Relaxed structures: C2/c Nb2O5(111) on P2/c LuTaO4(010)

1 cell of Nb2O5(111) on 2 of LuTaO4(010), with [1-10] along [101]; the film is strained by +3.1% and −0.2% in the plane and −1.0% along its normal. The learned potential PET-MAD placed the film on the substrate, for up to three pairs of terminations. DFT then relaxed up to 6 Å on each side of the interface, with the rest of the substrate held and the rest of the film rigid, and the same atoms of each slab alone.

The interface (16 Lu, 24 Nb, 124 O and 16 Ta atoms), relaxed in r2SCAN+rVV10:
180
Lattice="-4.4925 5.1611 0 -5.5489 -5.1611 0 0 0 56" pbc="T T F"
O -3.901 -2.767 7.434
O -6.406 0.193 7.434
O -1.385 0.193 7.434
O -3.373 2.394 7.434
Lu -5.157 -1.288 8.396
Lu -4.628 3.873 8.396
Ta -7.402 1.291 8.521
Ta -2.382 1.291 8.521
O -6.595 -2.629 9.285
O -8.734 0.048 9.283
O -3.713 0.048 9.283
O -6.067 2.532 9.285
O -3.952 -2.552 10.098
O -6.356 -0.03 10.099
O -1.335 -0.03 10.099
O -3.424 2.609 10.098
Ta -7.664 -1.291 10.789
Ta -2.643 -1.291 10.789
Lu -5.417 -3.87 11.149
Lu -4.889 1.291 11.149
O -6.496 -2.126 11.97
O -8.832 -0.455 11.968
O -3.812 -0.455 11.968
O -5.968 3.035 11.97
O -4.097 -3.051 12.857
O -6.208 0.47 12.857
O -1.188 0.47 12.857
O -3.569 2.11 12.857
Lu -5.153 -1.29 13.668
Lu -4.625 3.871 13.668
Ta -7.399 1.29 14.046
Ta -2.378 1.29 14.046
O -6.616 -2.58 14.757
O -8.71 -0.001 14.757
O -3.689 -0.001 14.757
O -6.088 2.581 14.757
O -3.954 -2.581 15.473
O -6.352 0.001 15.473
O -1.331 0.001 15.473
O -3.425 2.58 15.473
Ta -7.663 -1.29 16.184
Ta -2.642 -1.29 16.184
Lu -5.417 -3.871 16.563
Lu -4.889 1.29 16.563
O -6.472 -2.11 17.374
O -8.854 -0.47 17.374
O -3.833 -0.47 17.374
O -5.944 3.051 17.374
O -4.097 -3.051 18.23
O -6.208 0.47 18.23
O -1.188 0.47 18.23
O -3.569 2.11 18.23
Lu -5.153 -1.29 19.041
Lu -4.625 3.871 19.041
Ta -7.399 1.29 19.419
Ta -2.378 1.29 19.419
O -6.616 -2.58 20.13
O -8.71 -0.001 20.13
O -3.689 -0.001 20.13
O -6.088 2.581 20.13
O -3.954 -2.581 20.847
O -6.352 0.001 20.847
O -1.331 0.001 20.847
O -3.425 2.58 20.847
Ta -7.663 -1.29 21.558
Ta -2.642 -1.29 21.558
Lu -5.417 -3.871 21.936
Lu -4.889 1.29 21.936
O -6.472 -2.11 22.747
O -8.854 -0.47 22.747
O -3.833 -0.47 22.747
O -5.944 3.051 22.747
O -6.235 0.487 23.64
O -1.173 0.462 23.619
O -4.112 -3.062 23.719
O -3.583 2.091 23.671
Lu -5.171 -1.251 24.381
Lu -4.633 3.856 24.422
Ta -2.343 1.272 24.828
Ta -7.408 1.267 24.882
O -6.605 -2.528 25.413
O -3.59 -0.154 25.4
O -8.652 -0.136 25.538
O -6.119 2.615 25.5
O -6.242 0.023 26.313
O -1.335 0.077 26.302
O -3.38 2.487 26.373
O -3.891 -2.808 26.522
Ta -7.512 -1.369 26.938
Ta -2.733 -1.27 26.964
Lu -4.951 1.481 27.424
Lu -5.335 -4.192 27.48
O -5.904 3.246 28.033
O -6.483 -2.44 28.137
O -3.964 -0.357 28.055
O -8.363 -0.392 28.202
O -2.86 1.447 29.425
O -5.854 -4.525 29.594
O -5.449 1.435 29.877
O -2.93 -1.536 30.128
Nb -6.831 -2.584 30.208
Nb -3.92 0.113 30.225
O -5.643 -1.194 30.28
O -8.407 -1.597 30.902
O -8.002 1.03 30.852
Nb -6.68 2.223 31.118
Nb -9.594 -0.161 31.178
O -6.08 -3.458 31.717
O -3.346 0.421 31.926
O -5.573 4.087 31.979
O -3.61 -2.157 32.722
O -5.847 1.485 32.77
O -8.936 0.272 33.155
Nb -5.168 -2.869 33.495
O -6.481 -1.467 33.521
Nb -2.398 -0.384 33.545
O -1.325 0.95 33.998
O -3.657 2.755 34.058
Nb -8.119 -1.042 34.429
O -4.042 0.105 34.49
Nb -5.332 1.487 34.535
O -6.133 3.442 34.782
O -4.588 -2.913 35.206
O -6.918 0.71 35.322
O -9.387 -0.358 35.955
O -7.229 -1.891 36.075
O -4.63 2.075 36.5
O -2.226 0.242 36.786
Nb -8.219 1.426 36.84
Nb -5.412 4.018 36.754
O -2.599 -2.412 37.217
O -4.992 -0.605 37.337
Nb -3.859 0.716 37.714
O -5.362 -3.264 37.766
Nb -6.667 -1.876 37.8
O -7.454 0.068 38.055
O -4.853 4.035 38.479
O -2.69 2.497 38.596
O -5.16 1.429 39.229
O -3.002 -0.104 39.349
O -5.951 -1.299 39.774
Nb -6.733 0.644 40.028
O -3.547 -3.133 40.06
Nb -3.992 3.213 40.114
O -8.413 -0.625 40.49
O -6.314 -3.979 40.611
Nb -5.181 -2.658 40.987
O -5.627 3.684 41.039
Nb -2.439 -0.089 41.074
O -3.227 1.855 41.329
O -6.174 0.661 41.753
O -4.012 -0.877 41.87
O -6.481 -1.945 42.503
O -4.323 -3.478 42.623
O -1.724 0.488 43.047
Nb -2.514 2.462 43.344
Nb -5.29 -0.161 43.403
O -3.793 3.858 43.417
O -4.163 1.184 43.769
O -6.502 3.003 43.949
Nb -3.74 -3.421 44.312
Nb -0.956 -0.766 44.296
O -6.909 0.338 44.339
O -4.505 -1.516 44.566
O -7.44 -2.726 45.05
O -5.242 -4.222 45.181
O -2.144 -0.11 45.852
O -4.428 3.508 46.005
O -7.422 2.316 46.313
O -5.085 0.476 46.612
Nb -3.737 -0.956 46.711
Nb -6.58 -3.481 46.757
O -5.383 -2.179 47.051
Nb -6.436 1.3 47.532
O -2.474 2.438 47.74
Nb -3.967 3.715 47.69
O -0.284 0.286 47.894
O -7.594 0.051 48.11
O -3.255 -0.917 48.354
O -5.272 2.564 48.509

The strained slab of C2/c Nb2O5(111) alone (24 Nb and 60 O atoms), relaxed in r2SCAN+rVV10:
84
Lattice="-4.4925 5.1611 0 -5.5489 -5.1611 0 0 0 33.6" pbc="T T F"
O -2.79 1.246 7.118
O -5.887 -4.725 7.622
O -5.821 -1.561 7.56
O -3.029 -1.555 7.903
Nb -6.905 -2.839 8.126
Nb -3.905 0.155 8.078
O -5.44 1.398 8.065
O -8.426 -1.715 8.74
O -8.02 0.983 8.814
Nb -9.576 -0.23 9.106
Nb -6.773 2.268 9.057
O -6.038 -3.431 9.671
O -3.296 0.486 9.727
O -5.64 4.059 9.936
O -3.653 -2.115 10.621
O -5.933 1.513 10.751
O -8.933 0.27 11.138
Nb -5.185 -2.87 11.455
O -6.489 -1.471 11.471
Nb -2.372 -0.413 11.473
O -1.339 0.956 11.923
O -3.67 2.763 12.007
Nb -8.13 -1.03 12.386
O -4.043 0.1 12.356
Nb -5.333 1.484 12.462
O -6.136 3.457 12.736
O -4.591 -2.897 13.16
O -6.921 0.725 13.276
O -9.39 -0.343 13.909
O -7.232 -1.875 14.029
O -4.633 2.091 14.454
O -2.229 0.257 14.74
Nb -5.415 4.033 14.709
Nb -8.222 1.441 14.794
O -2.602 -2.397 15.171
O -4.995 -0.589 15.291
O -5.365 -3.249 15.72
Nb -3.862 0.732 15.668
Nb -6.67 -1.861 15.754
O -7.457 0.083 16.009
O -4.856 4.051 16.434
O -2.693 2.512 16.55
O -5.163 1.444 17.183
O -3.005 -0.088 17.303
O -5.954 -1.283 17.728
O -3.55 -3.117 18.014
Nb -6.736 0.659 17.982
Nb -3.995 3.228 18.068
O -8.416 -0.61 18.445
O -6.317 -3.963 18.565
Nb -5.184 -2.643 18.942
Nb -2.442 -0.073 19.028
O -5.63 3.699 18.994
O -3.23 1.87 19.283
O -6.177 0.677 19.707
O -4.015 -0.862 19.824
O -6.484 -1.93 20.457
O -4.326 -3.463 20.577
O -1.727 0.503 21.002
Nb -2.517 2.477 21.298
Nb -5.293 -0.146 21.358
O -3.796 3.873 21.371
O -4.166 1.199 21.723
O -6.505 3.019 21.903
Nb -0.959 -0.751 22.25
Nb -3.743 -3.406 22.266
O -6.912 0.354 22.293
O -4.508 -1.501 22.521
O -7.444 -2.71 23.004
O -5.246 -4.207 23.135
O -2.147 -0.095 23.806
O -4.431 3.523 23.959
O -7.425 2.331 24.267
O -5.088 0.492 24.566
Nb -6.583 -3.465 24.711
Nb -3.74 -0.941 24.666
O -5.386 -2.164 25.006
Nb -6.439 1.316 25.486
Nb -3.97 3.73 25.644
O -2.477 2.453 25.694
O -0.287 0.302 25.848
O -7.598 0.066 26.064
O -3.258 -0.902 26.308
O -5.275 2.58 26.463
